Relaxed structures: P63/mmc Nd(0001) on P-3m1 SrMg2Bi2(0001)

7 cells of Nd(0001) on 4 of SrMg2Bi2(0001), with [1-540] along [11-20]; the film is strained by −1.8% and −1.8% in the plane and +2.5% along its normal. The learned potential PET-MAD placed the film on the substrate, for up to three pairs of terminations. DFT then relaxed up to 6 Å on each side of the interface, with the rest of the substrate held and the rest of the film rigid, and the same atoms of each slab alone.

The interface (Bi24Mg24Nd28Sr12), relaxed in r2SCAN+rVV10:
88
Lattice="9.5916 0 0 -4.7958 8.3066 0 0 0 46.08" pbc="T T F"
Mg 2.395 1.388 6.549
Mg 7.191 1.388 6.549
Mg -0.002 5.541 6.549
Mg 4.793 5.541 6.549
Bi 0 2.771 7.12
Bi 4.796 2.771 7.12
Bi -2.398 6.924 7.12
Bi 2.398 6.924 7.12
Sr 0.004 0.002 9.249
Sr 4.8 0.002 9.249
Sr -2.394 4.156 9.249
Sr 2.402 4.156 9.249
Bi 2.398 1.384 11.279
Bi 7.194 1.384 11.279
Bi 0 5.538 11.279
Bi 4.796 5.538 11.279
Mg 0 2.769 12.24
Mg 4.796 2.769 12.24
Mg -2.398 6.922 12.24
Mg 2.398 6.922 12.24
Mg 2.398 1.384 14.23
Mg 7.194 1.384 14.23
Mg 0 5.538 14.23
Mg 4.796 5.538 14.23
Bi 0 2.769 15.19
Bi 4.796 2.769 15.19
Bi -2.398 6.922 15.19
Bi 2.398 6.922 15.19
Sr 0 0 17.204
Sr 4.796 0 17.204
Sr -2.398 4.153 17.204
Sr 2.398 4.153 17.204
Bi 2.398 1.384 19.218
Bi 7.194 1.384 19.218
Bi 0 5.538 19.218
Bi 4.796 5.538 19.218
Mg 0 2.769 20.179
Mg 4.796 2.769 20.179
Mg -2.398 6.922 20.179
Mg 2.398 6.922 20.179
Mg 2.398 1.384 22.169
Mg 7.194 1.384 22.169
Mg 0 5.538 22.169
Mg 4.796 5.538 22.169
Bi 0 2.769 23.129
Bi 4.796 2.769 23.129
Bi -2.398 6.922 23.129
Bi 2.398 6.922 23.129
Sr 4.792 0.001 25.14
Sr 2.393 4.163 25.149
Sr 7.187 4.158 25.143
Sr 4.784 8.301 25.148
Bi 2.453 1.419 27.163
Bi 7.097 1.435 27.197
Bi 4.797 5.441 27.219
Bi -0.008 5.563 27.354
Mg 0.004 2.662 28.011
Mg -2.536 7.005 28.003
Mg 2.515 6.98 28.052
Mg 4.724 2.756 28.484
Nd -1.989 4.378 30.037
Nd -0.057 7.73 30.166
Nd 7.756 1.023 30.442
Nd 1.771 1.137 30.448
Nd 1.534 4.653 30.435
Nd 4.885 6.284 30.528
Nd 4.605 2.839 31.603
Nd -0.648 5.838 33.357
Nd 2.783 6.873 33.377
Nd -1.179 2.308 33.511
Nd -3.273 8.191 33.715
Nd 5.068 0.838 33.842
Nd 2.072 3.407 33.778
Nd 5.724 4.704 33.854
Nd 7.065 0.62 36.645
Nd 0.899 1.806 36.645
Nd 4.324 2.993 36.645
Nd -1.842 4.18 36.645
Nd 1.584 5.366 36.645
Nd 5.01 6.553 36.645
Nd -1.156 7.74 36.645
Nd 9.122 0.224 39.553
Nd 2.956 1.411 39.553
Nd 6.382 2.598 39.553
Nd 0.216 3.784 39.553
Nd 3.641 4.971 39.553
Nd -2.525 6.158 39.553
Nd 0.901 7.344 39.553

The strained slab of P63/mmc Nd(0001) alone (Nd28), relaxed in r2SCAN+rVV10:
28
Lattice="9.5916 0 0 -4.7958 8.3066 0 0 0 23.04" pbc="T T F"
Nd 7.177 0.839 7.419
Nd 1.03 2.024 7.517
Nd 4.467 3.234 7.513
Nd -1.718 4.448 7.539
Nd 1.715 5.573 7.48
Nd 5.171 6.794 7.544
Nd -1.025 8.021 7.531
Nd -1.075 2.454 10.32
Nd 2.333 3.655 10.343
Nd -0.378 6.022 10.336
Nd 3.023 7.22 10.325
Nd 1.671 0.083 10.366
Nd 5.1 1.284 10.377
Nd 5.751 4.837 10.359
Nd 7.239 0.873 13.387
Nd 1.073 2.06 13.387
Nd 4.499 3.247 13.387
Nd -1.668 4.433 13.387
Nd 1.758 5.62 13.387
Nd 5.184 6.807 13.387
Nd -0.982 7.993 13.387
Nd 9.296 0.478 16.296
Nd 3.13 1.664 16.296
Nd 6.556 2.851 16.296
Nd 0.39 4.038 16.296
Nd 3.815 5.224 16.296
Nd -2.351 6.411 16.296
Nd 1.075 7.598 16.296
